Computed properties of Ra4Mg4SbP3H4 (P3m1)

Ra4Mg4SbP3H4 was derived from RaMgAsH (P3m1; itself a constructed crystal) by replacing As by P, then replacing 25% of the P by Sb in an ordered pattern.

Method
Structure relaxed by HSE06 in the program VASP. Relaxed separately: r2SCAN (VASP).

Computing times, on virtual CPUs of a shared Intel Xeon server
Method | k-points | One run
HSE06 (VASP) | 3×2×2 | 6.8 min on 12 CPUs
r2SCAN (VASP) | 5×3×3 | 4.5 min on 4 CPUs
r2SCAN+rVV10 (VASP) | 5×3×3 | 8.3 min on 2 CPUs
SCAN0 (VASP) | 3×2×2 | 4.3 min on 6 CPUs
One run is the wall time to compute the 16-atom cell from scratch, at fixed geometry with those k-points, plus any analysis of its bands, orbitals and charges, which differs between methods. Semilocal runs correct the energies, forces and stresses of HSE06 (VASP) for a coarse k-mesh, and a single run's time leaves them out.

Spin-orbit coupling is left out of the properties listed below, though the crystal holds Ra and Sb. The formation energy's elemental references include orthorhombic P. The HSE06 k-mesh is coarse, which can put its gap about 0.05 eV off.

Structure
data_Ra4Mg4SbP3H4
_symmetry_space_group_name_H-M 'P3m1'
_symmetry_Int_Tables_number 156
_cell_length_a 9.074
_cell_length_b 9.074
_cell_length_c 5.322
_cell_angle_alpha 90
_cell_angle_beta 90
_cell_angle_gamma 120
loop_
_atom_site_label
_atom_site_fract_x
_atom_site_fract_y
_atom_site_fract_z
H1 0.3407 0.1704 0.1018
H2 0.3333 0.6667 0.1115
Mg1 0.3544 0.1772 0.4607
Mg2 0.3333 0.6667 0.4703
Sb1 0 0 0.5356
P1 0.0013 0.5007 0.5478
Ra1 0.1677 0.3354 0.0043
Ra2 0.6667 0.3333 0.9794

Properties
Property | HSE06 | r2SCAN
Band gap (eV) | 2.44 | 2.17
Formation energy (eV/atom) | −0.788 | −0.856
Volume per atom (Å³) | 23.72 | 24.01

In HSE06 the gap is nearly direct in this ordered cell. SCAN0 typically makes a semiconductor's gap 0.7 eV too wide. The hybrid SCAN0 in the program VASP disagrees on the band gap, giving 3.36 eV. SOGGA typically makes a semiconductor's gap 1.2 eV too narrow. SOGGA in the program VASP disagrees on the band gap, giving 1.50 eV.

Stability
At 0 K, the machine-learned potential PET-MAD-S 1.6 finds no imaginary vibration in a supercell of 32 atoms. Its HSE06 energy of mixing from RaMgPH and RaMgSbH in the P3m1 structure is +8 meV/atom.